Relaxed structures: Fm-3m BaF2(110) on Imma Zn2SnO4(010) [spinel (110)]

2 cells of BaF2(110) on 1 of Zn2SnO4(010), with [001] along [100]; the film is strained by −0.5% and −2.8% in the plane and +1.7% along its normal. The learned potential PET-MAD placed the film on the substrate, for up to three pairs of terminations. DFT then relaxed up to 6 Å on each side of the interface, with the rest of the substrate held and the rest of the film rigid, and the same atoms of each slab alone.

The interface (18 Ba, 36 F, 64 O, 16 Sn and 32 Zn atoms), relaxed in r2SCAN+rVV10:
166
Lattice="5.9844 0 0 0 8.6596 0 0 0 57.6" pbc="T T F"
O 1.538 4.571 7.155
O 4.448 4.571 7.153
O 1.453 8.418 7.153
O 4.529 8.416 7.154
Zn 1.496 6.496 7.391
Zn 4.489 6.494 7.39
Zn 2.992 0.754 7.584
Zn 0.001 3.574 7.584
Sn 0 0.033 8.544
Sn 2.994 4.294 8.545
O 5.983 2.065 8.73
O 2.991 2.263 8.731
O 2.993 6.356 8.703
O 0.001 6.633 8.704
O 1.391 0.06 10.191
O 4.593 0.06 10.191
Zn 1.496 2.165 10.245
Zn 4.488 2.165 10.245
O 1.601 4.268 10.191
O 4.385 4.269 10.192
Zn 0 5.482 10.278
Zn 2.993 7.506 10.278
O 5.983 2.042 11.671
O 2.991 2.287 11.671
Sn 0 0 11.751
Sn 2.992 4.33 11.751
O 2.992 6.368 11.856
O 0 6.622 11.856
Zn 2.992 1.222 13.31
Zn 0 3.108 13.31
O 1.593 4.335 13.31
O 4.391 4.335 13.31
Zn 1.496 6.495 13.31
Zn 4.488 6.495 13.31
O 1.399 8.654 13.31
O 4.585 8.654 13.31
O 2.992 6.368 14.763
O 0 6.622 14.763
Sn 0 0 14.869
Sn 2.992 4.33 14.869
O 0 2.038 14.974
O 2.992 2.292 14.974
O 1.399 0.006 16.427
O 4.585 0.006 16.427
Zn 1.496 2.165 16.427
Zn 4.488 2.165 16.427
O 1.593 4.324 16.427
O 4.391 4.324 16.427
Zn 0 5.552 16.427
Zn 2.992 7.438 16.427
O 0 2.038 17.881
O 2.992 2.292 17.881
Sn 0 0 17.986
Sn 2.992 4.33 17.986
O 2.992 6.368 18.092
O 0 6.622 18.092
Zn 2.992 1.222 19.546
Zn 0 3.108 19.546
O 1.593 4.335 19.546
O 4.391 4.335 19.546
Zn 1.496 6.495 19.546
Zn 4.488 6.495 19.546
O 1.399 8.654 19.546
O 4.585 8.654 19.546
O 2.992 6.368 20.999
O 0 6.622 20.999
Sn 0 0 21.105
Sn 2.992 4.33 21.105
O 0 2.038 21.21
O 2.992 2.292 21.21
O 1.399 0.006 22.664
O 4.585 0.006 22.664
Zn 1.496 2.165 22.664
Zn 4.488 2.165 22.664
O 1.593 4.324 22.664
O 4.391 4.324 22.664
Zn 0 5.552 22.664
Zn 2.992 7.438 22.664
O 0 2.038 24.117
O 2.992 2.292 24.117
Sn 0 0 24.222
Sn 2.992 4.33 24.222
O 2.992 6.368 24.328
O 0 6.622 24.328
O 1.397 0.013 25.777
O 4.583 0.011 25.772
Zn 2.99 1.236 25.795
Zn 0.002 3.094 25.795
O 1.595 4.317 25.777
O 4.394 4.319 25.772
Zn 1.496 6.495 25.776
Zn 4.489 6.495 25.781
O 2.991 6.326 27.202
O 0.002 6.664 27.202
Sn 5.976 0.045 27.322
Sn 3.001 4.285 27.321
O 0 2.063 27.492
O 2.993 2.267 27.491
O 4.487 4.343 28.844
Zn 0.077 5.59 28.848
Zn 2.916 7.4 28.847
O 4.491 8.647 28.845
O 1.634 4.361 28.901
O 1.359 8.629 28.901
Zn 1.497 2.165 29.006
Zn 4.489 2.165 29.008
O 0 1.771 30.409
O 2.993 2.559 30.409
Sn 3.145 4.535 30.371
Sn 5.833 8.454 30.371
O 2.984 6.447 30.546
O 0.01 6.542 30.546
F 3.14 4.391 32.468
F 5.843 8.6 32.469
Ba 1.499 2.165 32.702
Ba 1.499 6.495 32.832
F 2.805 0.017 32.973
F 0.195 4.314 32.974
F 0.024 2.081 34.936
F 2.974 2.25 34.936
Ba 4.435 0.009 34.954
Ba 4.548 4.322 34.954
F 2.999 6.423 35
F -0.001 6.568 35
F 3.008 0.006 37.157
F 5.962 0.007 37.184
Ba 1.499 2.166 37.169
F 3.021 4.325 37.184
F 5.974 4.325 37.157
Ba 1.499 6.495 37.193
Ba 4.492 0.001 39.393
F 0.018 2.167 39.394
F 2.98 2.165 39.393
Ba 4.492 4.331 39.393
F 0.018 6.496 39.394
F 2.98 6.495 39.393
F 3.011 0.002 41.606
F 5.972 0 41.605
Ba 1.499 2.166 41.605
F 3.011 4.332 41.606
F 5.972 4.33 41.605
Ba 1.499 6.496 41.605
Ba 4.492 0.001 43.818
F 0.018 2.167 43.818
F 2.98 2.165 43.817
Ba 4.492 4.331 43.818
F 0.018 6.496 43.818
F 2.98 6.495 43.817
Ba 1.5 2.164 46.021
F 3.018 4.329 46.049
F 5.969 4.328 46.048
Ba 1.5 6.494 46.021
F 3.018 8.659 46.049
F 5.969 8.658 46.048
F 0.032 2.162 48.249
F 2.969 2.162 48.248
F 0.032 6.492 48.249
F 2.969 6.492 48.248
Ba 4.492 4.327 48.312
Ba 4.492 8.656 48.312
Ba 1.5 2.159 50.345
Ba 1.5 6.489 50.345
F 0.086 4.323 50.421
F 2.916 4.324 50.42
F 0.086 8.652 50.421
F 2.916 8.654 50.42

The strained slab of Fm-3m BaF2(110) alone (18 Ba and 36 F atoms), relaxed in r2SCAN+rVV10:
54
Lattice="5.9844 0 0 0 8.6596 0 0 0 30.72" pbc="T T F"
Ba 1.499 2.164 6.612
F 0.072 4.328 6.554
F 2.927 4.329 6.554
Ba 1.499 6.493 6.612
F 0.072 8.658 6.554
F 2.927 8.658 6.554
Ba 4.491 0 8.659
F 0.032 2.165 8.717
F 2.966 2.165 8.718
Ba 4.491 4.33 8.659
F 0.032 6.495 8.717
F 2.966 6.495 8.718
F 3.015 0.002 10.922
F 5.968 0.002 10.923
Ba 1.499 2.167 10.946
F 3.015 4.332 10.922
F 5.968 4.332 10.923
Ba 1.499 6.497 10.946
Ba 4.491 0.004 13.148
F 0.018 2.17 13.148
F 2.979 2.168 13.148
Ba 4.491 4.334 13.148
F 0.018 6.499 13.148
F 2.979 6.497 13.148
F 3.01 0.005 15.36
F 5.971 0.003 15.36
Ba 1.499 2.169 15.36
F 3.01 4.334 15.36
F 5.971 4.332 15.36
Ba 1.499 6.498 15.36
Ba 4.491 0.004 17.572
F 0.018 2.17 17.572
F 2.979 2.168 17.572
Ba 4.491 4.334 17.572
F 0.018 6.499 17.572
F 2.979 6.497 17.572
F 3.017 0.002 19.803
F 5.969 0.001 19.802
Ba 1.499 2.167 19.775
F 3.017 4.332 19.803
F 5.969 4.331 19.802
Ba 1.499 6.497 19.775
F 0.031 2.165 22.004
F 2.969 2.165 22.003
F 0.031 6.495 22.004
F 2.969 6.495 22.003
Ba 4.491 0 22.067
Ba 4.491 4.33 22.067
Ba 1.499 2.162 24.1
Ba 1.499 6.491 24.1
F 0.085 4.325 24.175
F 2.915 4.327 24.175
F 0.085 8.655 24.175
F 2.915 8.657 24.175

The interface (18 Ba, 36 F, 64 O, 16 Sn and 32 Zn atoms), relaxed in r2SCAN+rVV10:
166
Lattice="5.9844 0 0 0 8.6596 0 0 0 57.6" pbc="T T F"
O 0.005 2.157 7.12
O 2.995 2.173 7.116
O 2.994 6.004 7.21
O 0.005 6.984 7.213
Sn 0.003 0.271 7.358
Sn 2.993 4.059 7.356
Zn 1.502 6.497 8.596
Zn 4.493 6.492 8.595
O 1.439 0.024 8.834
O 4.549 0.022 8.831
Zn 2.995 1.258 8.849
O 1.557 4.306 8.832
O 4.429 4.306 8.832
Zn 0.001 3.07 8.852
O 2.991 6.412 10.149
O 5.983 6.577 10.149
Sn 2.993 4.396 10.372
Sn 0 8.593 10.372
O 0 1.984 10.487
O 2.993 2.345 10.484
Zn 1.499 2.163 11.902
Zn 4.491 2.166 11.903
O 1.59 4.351 11.913
O 4.395 4.352 11.913
Zn 0.001 5.582 11.872
Zn 2.993 7.408 11.873
O 1.402 8.638 11.913
O 4.583 8.639 11.912
O 0 2.038 13.355
O 2.992 2.292 13.355
Sn 0 0 13.461
Sn 2.992 4.33 13.461
O 2.992 6.368 13.566
O 0 6.622 13.566
Zn 2.992 1.222 15.02
Zn 0 3.108 15.02
O 1.593 4.335 15.02
O 4.391 4.335 15.02
Zn 1.496 6.495 15.02
Zn 4.488 6.495 15.02
O 1.399 8.654 15.02
O 4.585 8.654 15.02
O 2.992 6.368 16.473
O 0 6.622 16.473
Sn 0 0 16.579
Sn 2.992 4.33 16.579
O 0 2.038 16.684
O 2.992 2.292 16.684
O 1.399 0.006 18.138
O 4.585 0.006 18.138
Zn 1.496 2.165 18.138
Zn 4.488 2.165 18.138
O 1.593 4.324 18.138
O 4.391 4.324 18.138
Zn 0 5.552 18.138
Zn 2.992 7.438 18.138
O 0 2.038 19.591
O 2.992 2.292 19.591
Sn 0 0 19.697
Sn 2.992 4.33 19.697
O 2.992 6.368 19.802
O 0 6.622 19.802
Zn 2.992 1.222 21.256
Zn 0 3.108 21.256
O 1.593 4.335 21.256
O 4.391 4.335 21.256
Zn 1.496 6.495 21.256
Zn 4.488 6.495 21.256
O 1.399 8.654 21.256
O 4.585 8.654 21.256
O 2.992 6.368 22.709
O 0 6.622 22.709
Sn 0 0 22.815
Sn 2.992 4.33 22.815
O 0 2.038 22.92
O 2.992 2.292 22.92
O 1.399 0.006 24.374
O 4.585 0.006 24.374
Zn 1.496 2.165 24.374
Zn 4.488 2.165 24.374
O 1.593 4.324 24.374
O 4.391 4.324 24.374
Zn 0 5.552 24.374
Zn 2.992 7.438 24.374
O 0 2.044 25.825
O 2.992 2.289 25.817
Sn 2.993 4.323 25.934
Sn 0 0.018 25.953
O 2.993 6.359 26.002
O 0.001 6.635 26.014
Zn 1.48 6.482 27.415
Zn 4.508 6.481 27.416
Zn 2.994 1.226 27.457
Zn 0.001 3.126 27.469
O 1.599 4.338 27.483
O 4.387 4.338 27.482
O 1.394 8.649 27.515
O 4.593 8.649 27.516
O 2.994 6.349 28.813
O 0.002 6.638 28.911
O 0.005 2.069 29.136
O 2.995 2.283 29.134
Sn 2.994 4.331 29.094
Sn 0.003 0.002 29.165
Zn 2.993 7.93 29.782
Zn 0.004 5.239 30.192
O 1.498 0.16 30.513
O 4.49 0.161 30.51
Zn 1.473 2.199 30.508
Zn 4.521 2.201 30.503
O 1.565 4.233 30.529
O 4.427 4.233 30.523
F 1.534 2.211 32.555
F 4.496 2.213 32.552
Ba 3.011 4.489 32.852
F 1.541 6.55 32.9
F 4.493 6.546 32.887
Ba 3.015 8.631 32.895
Ba 0.021 2.228 34.927
F 1.526 0.1 35.034
F 4.5 0.098 35.033
F 1.522 4.351 35.028
F 4.502 4.351 35.026
Ba 0.02 6.553 34.987
Ba 3.013 0.069 37.237
F 1.482 2.227 37.191
F 4.544 2.227 37.19
Ba 3.013 4.385 37.227
F 1.508 6.557 37.225
F 4.518 6.557 37.225
F 1.532 0.064 39.435
F 4.493 0.062 39.434
Ba 0.021 2.228 39.435
F 1.532 4.393 39.435
F 4.493 4.391 39.434
Ba 0.021 6.557 39.435
Ba 3.013 0.063 41.647
F 1.501 2.227 41.647
F 4.524 2.228 41.647
Ba 3.013 4.393 41.647
F 1.501 6.556 41.647
F 4.524 6.558 41.647
F 1.532 0.064 43.859
F 4.493 0.062 43.859
Ba 0.021 2.228 43.859
F 1.532 4.393 43.859
F 4.493 4.391 43.859
Ba 0.021 6.557 43.859
Ba 3.013 0.061 46.062
F 1.499 2.225 46.089
F 4.531 2.226 46.09
Ba 3.013 4.391 46.062
F 1.499 6.555 46.089
F 4.531 6.556 46.09
F 1.545 0.059 48.291
F 4.483 0.059 48.29
F 1.545 4.389 48.291
F 4.483 4.389 48.29
Ba 0.021 2.224 48.353
Ba 0.021 6.553 48.353
Ba 3.014 0.056 50.386
Ba 3.014 4.385 50.386
F 1.599 2.22 50.462
F 4.43 2.221 50.462
F 1.599 6.549 50.462
F 4.43 6.551 50.462
